Relaxed structures from a DFT study of SiBr3Cl adsorbed on Si-terminated tetragonal MoSi2(112)

They can include metastable forms and reference structures, such as a clean host or a free molecule. Learned potentials proposed many of the starting structures, and made any amorphous part.

A slab (Br3ClMo24Si61), relaxed in rev-vdW-DF2 with the first 48 atoms held:
89
Lattice="12.8556 0 0 -3.222 9.6417 0 0 0 27.5" pbc="T T F"
Si 3.178 3.18 6
Si 9.606 3.18 6
Si -0.039 6.394 6
Si 6.389 6.394 6
Si 3.172 9.608 6
Si 9.6 9.608 6
Si 5.609 2.397 6.673
Si 12.036 2.397 6.673
Si 2.392 5.611 6.673
Si 8.82 5.611 6.673
Si -0.825 8.825 6.673
Si 5.603 8.825 6.673
Mo 1.581 1.583 7.321
Mo 8.009 1.583 7.321
Mo 4.793 4.797 7.321
Mo 11.22 4.797 7.321
Mo 1.576 8.011 7.321
Mo 8.004 8.011 7.321
Si 3.982 0.769 7.968
Si 10.41 0.769 7.968
Si 0.765 3.983 7.968
Si 7.193 3.983 7.968
Si 3.977 7.197 7.968
Si 10.404 7.197 7.968
Si 3.196 3.199 8.641
Si 9.624 3.199 8.641
Si -0.02 6.413 8.641
Si 6.407 6.413 8.641
Si 3.191 9.627 8.641
Si 9.619 9.627 8.641
Mo 5.597 2.385 9.289
Mo 12.024 2.385 9.289
Mo 2.38 5.599 9.289
Mo 8.808 5.599 9.289
Mo -0.836 8.813 9.289
Mo 5.591 8.813 9.289
Si 1.57 1.571 9.937
Si 7.997 1.571 9.937
Si 4.781 4.785 9.937
Si 11.209 4.785 9.937
Si 1.564 7.999 9.937
Si 7.992 7.999 9.937
Si 4 0.787 10.609
Si 10.428 0.787 10.609
Si 0.784 4.001 10.609
Si 7.212 4.001 10.609
Si 3.995 7.215 10.609
Si 10.423 7.215 10.609
Mo 3.188 3.191 11.263
Mo 9.616 3.188 11.262
Mo -0.028 6.402 11.264
Mo 6.4 6.403 11.262
Mo 3.185 9.616 11.266
Mo 9.61 9.617 11.262
Si 5.607 2.409 11.833
Si 8.82 5.618 11.85
Si -0.829 8.834 11.836
Si 12.038 2.402 11.855
Si 2.392 5.616 11.857
Si 5.604 8.828 11.853
Si 1.589 1.571 12.737
Si 8.025 1.57 12.723
Si 4.801 4.787 12.733
Si 11.23 4.783 12.73
Si 1.588 7.997 12.727
Si 8.013 7.999 12.732
Mo 4.025 0.809 13.155
Mo 10.451 0.808 13.169
Mo 0.808 4.021 13.17
Mo 7.236 4.022 13.167
Mo -2.41 7.235 13.169
Mo 4.019 7.234 13.171
Si 3.221 3.148 13.863
Si 9.649 3.152 13.86
Si 0.006 6.359 13.863
Si 6.433 6.365 13.861
Si 3.212 9.572 13.867
Si 9.642 9.582 13.86
Si -0.618 2.31 14.341
Si 5.826 2.292 14.289
Si 2.603 5.514 14.342
Si 9.031 5.517 14.327
Si -0.602 8.726 14.29
Si 5.813 8.732 14.334
Br 2.004 1.336 17.267
Br 1.454 8.487 17.32
Br 5.449 2.36 17.624
Si 3.966 0.782 18.124
Cl 3.806 0.648 20.155

A slab (Br3ClMo24Si61), relaxed in rev-vdW-DF2 with the first 48 atoms held:
89
Lattice="12.8556 0 0 -3.222 9.6417 0 0 0 27.5" pbc="T T F"
Si 3.178 3.18 6
Si 9.606 3.18 6
Si -0.039 6.394 6
Si 6.389 6.394 6
Si 3.172 9.608 6
Si 9.6 9.608 6
Si 5.609 2.397 6.673
Si 12.036 2.397 6.673
Si 2.392 5.611 6.673
Si 8.82 5.611 6.673
Si -0.825 8.825 6.673
Si 5.603 8.825 6.673
Mo 1.581 1.583 7.321
Mo 8.009 1.583 7.321
Mo 4.793 4.797 7.321
Mo 11.22 4.797 7.321
Mo 1.576 8.011 7.321
Mo 8.004 8.011 7.321
Si 3.982 0.769 7.968
Si 10.41 0.769 7.968
Si 0.765 3.983 7.968
Si 7.193 3.983 7.968
Si 3.977 7.197 7.968
Si 10.404 7.197 7.968
Si 3.196 3.199 8.641
Si 9.624 3.199 8.641
Si -0.02 6.413 8.641
Si 6.407 6.413 8.641
Si 3.191 9.627 8.641
Si 9.619 9.627 8.641
Mo 5.597 2.385 9.289
Mo 12.024 2.385 9.289
Mo 2.38 5.599 9.289
Mo 8.808 5.599 9.289
Mo -0.836 8.813 9.289
Mo 5.591 8.813 9.289
Si 1.57 1.571 9.937
Si 7.997 1.571 9.937
Si 4.781 4.785 9.937
Si 11.209 4.785 9.937
Si 1.564 7.999 9.937
Si 7.992 7.999 9.937
Si 4 0.787 10.609
Si 10.428 0.787 10.609
Si 0.784 4.001 10.609
Si 7.212 4.001 10.609
Si 3.995 7.215 10.609
Si 10.423 7.215 10.609
Mo 3.188 3.19 11.264
Mo 9.617 3.188 11.262
Mo -0.028 6.403 11.262
Mo 6.399 6.404 11.261
Mo 3.185 9.617 11.267
Mo 9.611 9.617 11.262
Si 5.606 2.407 11.837
Si 8.822 5.618 11.85
Si 12.036 2.403 11.853
Si 2.392 5.617 11.851
Si -0.826 8.831 11.852
Si 5.604 8.829 11.854
Si 1.59 1.571 12.73
Si 8.025 1.571 12.724
Si 4.802 4.787 12.735
Si 11.231 4.785 12.732
Si 1.584 7.997 12.727
Si 8.014 8.001 12.73
Mo 4.022 0.806 13.161
Mo 10.451 0.808 13.169
Mo 0.808 4.022 13.169
Mo 7.237 4.024 13.157
Mo -2.409 7.236 13.169
Mo 4.02 7.235 13.171
Si 3.224 3.148 13.865
Si 9.647 3.155 13.86
Si 0.004 6.367 13.86
Si 6.436 6.366 13.858
Si 3.209 9.572 13.866
Si 9.645 9.58 13.859
Si -0.609 2.305 14.333
Si 5.833 2.296 14.293
Si 2.6 5.516 14.328
Si 9.019 5.523 14.328
Si -0.609 8.734 14.332
Si 5.812 8.734 14.337
Br 5.239 5.269 17.201
Br 5.099 1.683 17.578
Br 8.306 3.352 17.578
Si 6.186 3.525 18.177
Cl 6.069 3.732 20.205

A slab (Br3ClMo24Si61), relaxed in rev-vdW-DF2 with the first 48 atoms held:
89
Lattice="12.8556 0 0 -3.222 9.6417 0 0 0 27.5" pbc="T T F"
Si 3.178 3.18 6
Si 9.606 3.18 6
Si -0.039 6.394 6
Si 6.389 6.394 6
Si 3.172 9.608 6
Si 9.6 9.608 6
Si 5.609 2.397 6.673
Si 12.036 2.397 6.673
Si 2.392 5.611 6.673
Si 8.82 5.611 6.673
Si -0.825 8.825 6.673
Si 5.603 8.825 6.673
Mo 1.581 1.583 7.321
Mo 8.009 1.583 7.321
Mo 4.793 4.797 7.321
Mo 11.22 4.797 7.321
Mo 1.576 8.011 7.321
Mo 8.004 8.011 7.321
Si 3.982 0.769 7.968
Si 10.41 0.769 7.968
Si 0.765 3.983 7.968
Si 7.193 3.983 7.968
Si 3.977 7.197 7.968
Si 10.404 7.197 7.968
Si 3.196 3.199 8.641
Si 9.624 3.199 8.641
Si -0.02 6.413 8.641
Si 6.407 6.413 8.641
Si 3.191 9.627 8.641
Si 9.619 9.627 8.641
Mo 5.597 2.385 9.289
Mo 12.024 2.385 9.289
Mo 2.38 5.599 9.289
Mo 8.808 5.599 9.289
Mo -0.836 8.813 9.289
Mo 5.591 8.813 9.289
Si 1.57 1.571 9.937
Si 7.997 1.571 9.937
Si 4.781 4.785 9.937
Si 11.209 4.785 9.937
Si 1.564 7.999 9.937
Si 7.992 7.999 9.937
Si 4 0.787 10.609
Si 10.428 0.787 10.609
Si 0.784 4.001 10.609
Si 7.212 4.001 10.609
Si 3.995 7.215 10.609
Si 10.423 7.215 10.609
Mo 3.187 3.189 11.262
Mo 9.618 3.188 11.266
Mo -0.028 6.402 11.262
Mo 6.399 6.405 11.263
Mo 3.183 9.616 11.264
Mo 9.611 9.617 11.262
Si 5.604 2.406 11.836
Si 8.818 5.623 11.833
Si -0.824 8.832 11.85
Si 12.037 2.4 11.853
Si 2.393 5.616 11.855
Si 5.604 8.829 11.857
Si 1.591 1.571 12.732
Si 8.022 1.569 12.727
Si 4.8 4.785 12.736
Si 11.236 4.784 12.723
Si 1.586 7.997 12.73
Si 8.012 8.001 12.733
Mo 4.023 0.807 13.168
Mo 10.452 0.807 13.171
Mo 0.807 4.022 13.169
Mo 7.236 4.023 13.155
Mo -2.408 7.236 13.167
Mo 4.019 7.235 13.17
Si 9.645 3.144 13.867
Si 3.219 3.154 13.861
Si 0.005 6.366 13.86
Si 6.432 6.362 13.864
Si 3.217 9.573 13.863
Si 9.644 9.579 13.861
Si -0.61 2.305 14.334
Si 5.831 2.298 14.29
Si 2.595 5.523 14.341
Si 9.037 5.507 14.289
Si -0.613 8.731 14.327
Si 5.814 8.728 14.342
Br 7.932 2.048 17.3
Br 5.253 4.53 17.289
Br 8.698 5.563 17.624
Si 7.225 3.976 18.125
Cl 7.084 3.826 20.156

A slab (Br3ClMo24Si61), relaxed in rev-vdW-DF2 with the first 48 atoms held:
89
Lattice="12.8556 0 0 -3.222 9.6417 0 0 0 27.5" pbc="T T F"
Si 3.178 3.18 6
Si 9.606 3.18 6
Si -0.039 6.394 6
Si 6.389 6.394 6
Si 3.172 9.608 6
Si 9.6 9.608 6
Si 5.609 2.397 6.673
Si 12.036 2.397 6.673
Si 2.392 5.611 6.673
Si 8.82 5.611 6.673
Si -0.825 8.825 6.673
Si 5.603 8.825 6.673
Mo 1.581 1.583 7.321
Mo 8.009 1.583 7.321
Mo 4.793 4.797 7.321
Mo 11.22 4.797 7.321
Mo 1.576 8.011 7.321
Mo 8.004 8.011 7.321
Si 3.982 0.769 7.968
Si 10.41 0.769 7.968
Si 0.765 3.983 7.968
Si 7.193 3.983 7.968
Si 3.977 7.197 7.968
Si 10.404 7.197 7.968
Si 3.196 3.199 8.641
Si 9.624 3.199 8.641
Si -0.02 6.413 8.641
Si 6.407 6.413 8.641
Si 3.191 9.627 8.641
Si 9.619 9.627 8.641
Mo 5.597 2.385 9.289
Mo 12.024 2.385 9.289
Mo 2.38 5.599 9.289
Mo 8.808 5.599 9.289
Mo -0.836 8.813 9.289
Mo 5.591 8.813 9.289
Si 1.57 1.571 9.937
Si 7.997 1.571 9.937
Si 4.781 4.785 9.937
Si 11.209 4.785 9.937
Si 1.564 7.999 9.937
Si 7.992 7.999 9.937
Si 4 0.787 10.609
Si 10.428 0.787 10.609
Si 0.784 4.001 10.609
Si 7.212 4.001 10.609
Si 3.995 7.215 10.609
Si 10.423 7.215 10.609
Mo 3.188 3.189 11.262
Mo 9.616 3.19 11.261
Mo -0.028 6.403 11.262
Mo 6.401 6.403 11.266
Mo 3.182 9.618 11.264
Mo 9.612 9.616 11.262
Si 12.038 2.405 11.849
Si 5.6 8.835 11.837
Si 5.609 2.403 11.851
Si 2.391 5.617 11.852
Si 8.821 5.615 11.854
Si -0.825 8.831 11.853
Si 1.593 1.571 12.731
Si 8.019 1.573 12.736
Si 4.801 4.783 12.727
Si 11.231 4.787 12.729
Si 1.585 7.999 12.731
Si 8.02 7.998 12.724
Mo 4.024 0.808 13.169
Mo 10.454 0.81 13.157
Mo 0.808 4.022 13.169
Mo 7.237 4.021 13.171
Mo -2.41 7.236 13.169
Mo 4.017 7.234 13.162
Si 3.221 3.153 13.86
Si 9.653 3.151 13.857
Si 0.006 6.366 13.859
Si 6.426 6.358 13.866
Si 3.219 9.576 13.865
Si 9.641 9.582 13.86
Si -0.618 2.308 14.326
Si 5.817 2.303 14.328
Si 2.609 5.519 14.331
Si 9.032 5.518 14.336
Si -0.613 8.732 14.333
Si 5.83 8.723 14.294
Br 8.444 2.104 17.184
Br 11.572 0.296 17.592
Br 5.201 8.16 17.599
Si 9.445 0.402 18.182
Cl 9.314 0.624 20.207

A slab (Br3ClMo24Si61), relaxed in rev-vdW-DF2 with the first 48 atoms held:
89
Lattice="12.8556 0 0 -3.222 9.6417 0 0 0 27.5" pbc="T T F"
Si 3.178 3.18 6
Si 9.606 3.18 6
Si -0.039 6.394 6
Si 6.389 6.394 6
Si 3.172 9.608 6
Si 9.6 9.608 6
Si 5.609 2.397 6.673
Si 12.036 2.397 6.673
Si 2.392 5.611 6.673
Si 8.82 5.611 6.673
Si -0.825 8.825 6.673
Si 5.603 8.825 6.673
Mo 1.581 1.583 7.321
Mo 8.009 1.583 7.321
Mo 4.793 4.797 7.321
Mo 11.22 4.797 7.321
Mo 1.576 8.011 7.321
Mo 8.004 8.011 7.321
Si 3.982 0.769 7.968
Si 10.41 0.769 7.968
Si 0.765 3.983 7.968
Si 7.193 3.983 7.968
Si 3.977 7.197 7.968
Si 10.404 7.197 7.968
Si 3.196 3.199 8.641
Si 9.624 3.199 8.641
Si -0.02 6.413 8.641
Si 6.407 6.413 8.641
Si 3.191 9.627 8.641
Si 9.619 9.627 8.641
Mo 5.597 2.385 9.289
Mo 12.024 2.385 9.289
Mo 2.38 5.599 9.289
Mo 8.808 5.599 9.289
Mo -0.836 8.813 9.289
Mo 5.591 8.813 9.289
Si 1.57 1.571 9.937
Si 7.997 1.571 9.937
Si 4.781 4.785 9.937
Si 11.209 4.785 9.937
Si 1.564 7.999 9.937
Si 7.992 7.999 9.937
Si 4 0.787 10.609
Si 10.428 0.787 10.609
Si 0.784 4.001 10.609
Si 7.212 4.001 10.609
Si 3.995 7.215 10.609
Si 10.423 7.215 10.609
Mo 3.19 3.188 11.266
Mo 9.615 3.189 11.262
Mo -0.029 6.405 11.263
Mo 6.399 6.402 11.262
Mo 3.183 9.617 11.262
Mo 9.611 9.616 11.264
Si 12.032 2.406 11.835
Si 2.391 5.623 11.834
Si 5.604 8.832 11.85
Si 5.609 2.401 11.853
Si 8.821 5.616 11.855
Si -0.824 8.829 11.857
Si 1.594 1.569 12.727
Si 8.018 1.571 12.732
Si 4.808 4.784 12.723
Si 11.228 4.785 12.737
Si 1.584 8.001 12.733
Si 8.014 7.997 12.73
Mo 4.024 0.807 13.171
Mo 10.451 0.807 13.169
Mo 0.808 4.023 13.155
Mo 7.235 4.022 13.169
Mo -2.409 7.234 13.17
Mo 4.02 7.236 13.167
Si 3.217 3.144 13.867
Si 9.647 3.154 13.86
Si 0.005 6.362 13.864
Si 6.433 6.365 13.86
Si 3.216 9.579 13.861
Si 9.645 9.572 13.863
Si -0.595 2.297 14.289
Si 5.818 2.305 14.334
Si 2.609 5.507 14.29
Si 9.023 5.523 14.341
Si -0.613 8.727 14.342
Si 5.815 8.731 14.327
Br 1.482 2.031 17.298
Br -1.205 4.505 17.276
Br 2.235 5.547 17.633
Si 0.763 3.955 18.122
Cl 0.608 3.8 20.152
